Relaxed structures: F-43m GaP(100) on P21/c Bi2O3(10-1)

4 cells of GaP(100) on 1 of Bi2O3(10-1), with [01-1] along [101]; the film is strained by +4.8% and −2.5% in the plane and −1.0% along its normal. The learned potential PET-MAD placed the film on the substrate, for up to three pairs of terminations. DFT then relaxed up to 6 Å on each side of the interface, with the rest of the substrate held and the rest of the film rigid, and the same atoms of each slab alone.

The interface (28 Bi, 28 Ga, 42 O and 28 P atoms), relaxed in r2SCAN+rVV10:
126
Lattice="7.495 0 0 0 8.0576 0 0 0 50.4" pbc="T T F"
O 7.407 3.695 6.753
Bi 5.25 4.451 6.872
Bi 0.958 5.331 7.456
O 3.081 4.641 7.671
O 6.172 6.117 7.781
O 5.322 3.447 8.689
O 2.1 1.764 8.839
Bi 7.366 2.294 8.901
O 0.859 4.277 9.297
Bi 2.692 7.829 9.402
O 4.935 0.303 9.543
Bi 3.198 3.637 9.572
Bi 5.94 6.569 9.99
O 0.506 7.623 10.216
O 3.741 5.732 10.475
O 7.144 2.383 11.103
O 2.878 0.344 11.446
Bi 4.772 1.503 11.654
Bi 0.093 4.375 12.072
O 5.903 7.82 12.13
Bi 0.613 0.349 12.221
O 2.3 3.798 12.179
Bi 3.442 5.536 12.651
O 5.35 4.414 12.903
O 1.083 6.437 13.123
O 4.515 1.62 13.874
O 0.249 3.644 14.094
Bi 2.156 2.522 14.346
O 3.281 4.286 14.799
Bi 5.028 7.688 14.768
O 7.239 0.257 14.888
Bi 5.492 3.659 14.918
Bi 0.869 6.55 15.34
O 2.776 7.673 15.593
O 6.005 5.649 15.813
O 1.942 2.409 16.563
O 5.17 0.385 16.783
Bi 7.078 1.507 17.036
Bi 2.455 4.399 17.458
O 0.707 7.8 17.488
Bi 2.918 0.37 17.608
O 4.665 3.772 17.577
Bi 5.79 5.536 18.03
O 0.203 4.414 18.282
O 3.431 6.437 18.502
O 6.863 1.62 19.253
O 2.597 3.644 19.473
Bi 4.504 2.522 19.725
Bi 7.413 7.709 20.114
O 5.612 4.275 20.151
O 2.11 0.237 20.267
Bi 0.324 3.656 20.321
Bi 3.206 6.481 20.698
O 5.207 7.526 21.046
O 0.954 5.686 21.088
O 4.434 2.309 22.016
O 0.029 0.366 22.18
Bi 1.942 1.411 22.495
O 7.013 3.976 22.688
O 3.056 7.713 22.801
Bi 4.87 4.366 22.866
Bi 5.209 0.247 22.987
Bi 0.633 5.737 23.271
O 2.544 4.81 23.875
O 5.855 6.307 24.085
O 1.692 1.434 24.652
O 5.044 3.768 24.93
Bi 6.762 2.233 25.217
O 0.078 4.179 25.332
Ga 6.071 5.359 25.708
Bi 2.449 4.573 25.965
Ga 2.481 1.682 26.267
P 4.592 1.718 27.193
P 4.447 5.798 27.313
P 0.525 5.983 27.267
P 0.57 1.89 27.555
Ga 4.449 3.754 28.605
Ga 4.457 7.846 28.593
Ga 0.605 4.005 28.699
Ga 0.674 7.85 28.696
P 2.55 3.844 30.015
P 2.586 7.868 30.033
P 6.253 3.825 30.093
P 6.281 7.832 30.07
Ga 2.545 1.827 31.33
Ga 2.558 5.849 31.333
Ga 6.29 1.794 31.354
Ga 6.275 5.842 31.365
P 0.669 1.815 32.75
P 4.417 1.815 32.75
P 0.669 5.843 32.75
P 4.417 5.843 32.75
Ga 0.669 3.829 34.046
Ga 4.417 3.829 34.046
Ga 0.669 7.858 34.046
Ga 4.417 7.858 34.046
P 2.543 3.829 35.441
P 6.29 3.829 35.441
P 2.543 7.858 35.441
P 6.29 7.858 35.441
Ga 2.543 1.815 36.736
Ga 6.29 1.815 36.736
Ga 2.543 5.844 36.736
Ga 6.29 5.844 36.736
P 0.669 1.815 38.131
P 4.417 1.815 38.131
P 0.669 5.843 38.131
P 4.417 5.843 38.131
Ga 0.67 3.829 39.422
Ga 4.418 3.829 39.419
Ga 0.67 7.858 39.419
Ga 4.417 7.858 39.422
P 2.546 3.828 40.811
P 6.287 3.827 40.811
P 2.539 7.856 40.811
P 6.293 7.857 40.811
Ga 2.538 1.813 42.134
Ga 6.284 1.815 42.134
Ga 2.537 5.844 42.134
Ga 6.285 5.842 42.134
P 0.664 1.634 43.614
P 4.411 1.994 43.617
P 4.412 5.663 43.614
P 0.664 6.023 43.617
Ga 0.667 3.829 43.681
Ga 4.414 7.858 43.681

The strained slab of F-43m GaP(100) alone (28 Ga and 28 P atoms), relaxed in r2SCAN+rVV10:
56
Lattice="7.495 0 0 0 8.0576 0 0 0 30.24" pbc="T T F"
Ga 2.557 1.785 6.768
Ga 6.304 5.814 6.764
P 0.381 1.786 6.978
P 4.733 1.786 6.978
P 0.985 5.814 6.974
P 4.128 5.814 6.975
Ga 0.683 3.801 8.375
Ga 4.43 3.801 8.375
Ga 0.683 7.828 8.375
Ga 4.431 7.828 8.375
P 2.557 3.794 9.791
P 6.304 3.805 9.791
P 2.557 7.834 9.791
P 6.304 7.824 9.791
Ga 2.557 1.785 11.085
Ga 6.305 1.785 11.079
Ga 2.557 5.814 11.078
Ga 6.305 5.814 11.084
P 0.683 1.784 12.484
P 4.431 1.784 12.484
P 0.683 5.813 12.484
P 4.431 5.813 12.484
Ga 0.683 3.798 13.779
Ga 4.431 3.798 13.779
Ga 0.683 7.827 13.779
Ga 4.431 7.827 13.779
P 2.557 3.798 15.174
P 6.305 3.798 15.174
P 2.557 7.827 15.174
P 6.305 7.827 15.174
Ga 2.557 1.784 16.47
Ga 6.305 1.784 16.47
Ga 2.557 5.813 16.47
Ga 6.305 5.813 16.47
P 0.683 1.784 17.864
P 4.431 1.784 17.864
P 0.683 5.813 17.864
P 4.431 5.813 17.864
Ga 0.684 3.798 19.155
Ga 4.432 3.798 19.152
Ga 0.684 7.827 19.152
Ga 4.432 7.827 19.155
P 2.56 3.797 20.545
P 6.301 3.796 20.544
P 2.554 7.825 20.544
P 6.307 7.826 20.545
Ga 2.552 1.783 21.867
Ga 6.299 1.784 21.868
Ga 2.551 5.813 21.868
Ga 6.299 5.811 21.867
P 0.678 1.603 23.347
P 4.426 5.632 23.347
P 4.426 1.963 23.351
Ga 0.681 3.798 23.414
P 0.678 5.992 23.351
Ga 4.429 7.827 23.414

The interface (28 Bi, 28 Ga, 42 O and 28 P atoms), relaxed in r2SCAN+rVV10:
126
Lattice="7.495 0 0 0 8.0576 0 0 0 53.76" pbc="T T F"
O 7.407 3.695 7.071
Bi 5.25 4.451 7.19
Bi 0.958 5.331 7.773
O 3.081 4.641 7.989
O 6.172 6.117 8.099
O 5.322 3.447 9.007
O 2.1 1.764 9.157
Bi 7.366 2.294 9.219
O 0.859 4.277 9.615
Bi 2.692 7.829 9.72
O 4.935 0.303 9.861
Bi 3.198 3.637 9.89
Bi 5.94 6.569 10.308
O 0.506 7.623 10.534
O 3.741 5.732 10.792
O 7.144 2.383 11.421
O 2.878 0.344 11.764
Bi 4.772 1.503 11.972
Bi 0.093 4.375 12.39
O 5.903 7.82 12.448
Bi 0.613 0.349 12.539
O 2.3 3.798 12.497
Bi 3.442 5.536 12.969
O 5.35 4.414 13.221
O 1.083 6.437 13.441
O 4.515 1.62 14.191
O 0.249 3.644 14.412
Bi 2.156 2.522 14.664
O 3.281 4.286 15.117
Bi 5.028 7.688 15.086
O 7.239 0.257 15.206
Bi 5.492 3.659 15.236
Bi 0.869 6.55 15.658
O 2.776 7.673 15.911
O 6.005 5.649 16.131
O 1.942 2.409 16.881
O 5.17 0.385 17.101
Bi 7.078 1.507 17.354
Bi 2.455 4.399 17.776
O 0.707 7.8 17.806
Bi 2.918 0.37 17.925
O 4.665 3.772 17.895
Bi 5.79 5.536 18.348
O 0.203 4.414 18.6
O 3.431 6.437 18.82
O 6.863 1.62 19.571
O 2.597 3.644 19.791
Bi 4.504 2.522 20.043
Bi 7.344 7.702 20.438
O 2.047 0.221 20.537
O 5.637 4.282 20.517
Bi 0.352 3.689 20.617
Bi 3.213 6.565 21.032
O 5.068 7.762 21.222
O 0.813 5.662 21.56
O 4.305 2.35 22.215
O 7.471 0.437 22.44
Bi 1.96 1.478 22.665
Bi 4.78 4.402 23.127
O 3.029 7.774 23.125
Bi 5.266 0.26 23.279
O 7.062 3.802 23.526
Bi 0.61 5.758 23.744
O 5.893 6.329 23.757
O 2.55 4.431 24.062
O 1.595 1.814 24.843
O 4.856 3.333 25.018
Bi 6.97 2.621 25.394
Bi 2.86 3.262 25.8
O 7.472 4.783 26.04
P 4.571 0.965 27.181
P 0.992 5.136 27.256
Ga 0.593 2.996 28.408
Ga 0.35 6.741 28.717
Ga 4.146 7.497 28.769
Ga 4.377 2.432 28.913
P 2.4 2.977 30.008
P 6.282 3.062 30.034
P 2.285 6.991 30.044
P 6.019 7.008 30.095
Ga 2.362 0.985 31.346
Ga 6.147 1.028 31.343
Ga 2.429 4.96 31.35
Ga 6.116 4.992 31.402
P 4.255 0.98 32.744
P 0.534 5.006 32.75
P 0.507 0.976 32.763
P 4.257 5.005 32.802
Ga 0.514 2.991 34.058
Ga 4.262 2.991 34.058
Ga 0.514 7.02 34.058
Ga 4.262 7.02 34.058
P 2.388 2.991 35.453
P 6.135 2.991 35.453
P 2.388 7.02 35.453
P 6.135 7.02 35.453
Ga 2.388 0.977 36.749
Ga 6.136 0.977 36.749
Ga 2.388 5.005 36.749
Ga 6.136 5.005 36.749
P 0.514 0.976 38.144
P 4.262 0.976 38.144
P 0.514 5.005 38.144
P 4.262 5.005 38.144
Ga 0.514 2.991 39.439
Ga 4.262 2.991 39.439
Ga 0.514 7.02 39.439
Ga 4.262 7.02 39.439
P 2.387 2.989 40.84
P 6.134 2.99 40.823
P 2.387 7.018 40.823
P 6.135 7.018 40.84
Ga 2.383 0.955 42.124
Ga 6.129 0.996 42.123
Ga 2.381 5.025 42.123
Ga 6.131 4.983 42.124
P 0.508 0.975 43.536
P 4.256 0.976 43.537
P 0.509 5.005 43.537
P 4.256 5.004 43.536
Ga 0.939 2.988 44.758
Ga 3.827 2.991 44.755
Ga 0.08 7.019 44.755
Ga 4.687 7.017 44.758
P 2.385 2.971 46.463
P 6.133 7 46.463

The strained slab of F-43m GaP(100) alone (28 Ga and 28 P atoms), relaxed in r2SCAN+rVV10:
56
Lattice="7.495 0 0 0 8.0576 0 0 0 33.6" pbc="T T F"
P 4.306 0.871 7.103
P 0.559 4.9 7.103
Ga 4.384 2.338 8.763
Ga 0.636 3.431 8.762
Ga 0.637 6.367 8.763
Ga 4.384 7.459 8.762
P 2.51 2.892 10.068
P 6.257 2.877 10.068
P 2.51 6.906 10.069
P 6.257 6.92 10.068
Ga 2.479 0.87 11.378
Ga 6.276 0.87 11.389
Ga 2.529 4.899 11.39
Ga 6.227 4.899 11.378
P 0.633 0.869 12.798
P 4.376 0.87 12.774
P 0.628 4.898 12.774
P 4.381 4.898 12.798
Ga 0.632 2.884 14.078
Ga 4.379 2.884 14.078
Ga 0.632 6.912 14.078
Ga 4.379 6.912 14.078
P 2.506 2.883 15.472
P 6.253 2.883 15.472
P 2.506 6.912 15.472
P 6.253 6.912 15.472
Ga 2.506 0.869 16.768
Ga 6.253 0.869 16.768
Ga 2.506 4.898 16.768
Ga 6.253 4.898 16.768
P 0.632 0.869 18.163
P 4.379 0.869 18.163
P 0.632 4.898 18.163
P 4.379 4.898 18.163
Ga 0.632 2.884 19.458
Ga 4.379 2.884 19.458
Ga 0.632 6.912 19.458
Ga 4.379 6.912 19.458
P 6.252 2.882 20.842
P 2.504 6.911 20.842
P 2.505 2.882 20.859
P 6.252 6.911 20.859
Ga 2.501 0.847 22.143
Ga 6.247 0.889 22.142
Ga 2.499 4.917 22.142
Ga 6.249 4.876 22.143
P 0.626 0.868 23.555
P 4.374 0.869 23.556
P 0.626 4.898 23.556
P 4.373 4.897 23.555
Ga 1.057 2.881 24.777
Ga 3.945 2.883 24.774
Ga 0.197 6.912 24.774
Ga 4.804 6.91 24.777
P 2.503 2.864 26.482
P 6.25 6.892 26.482
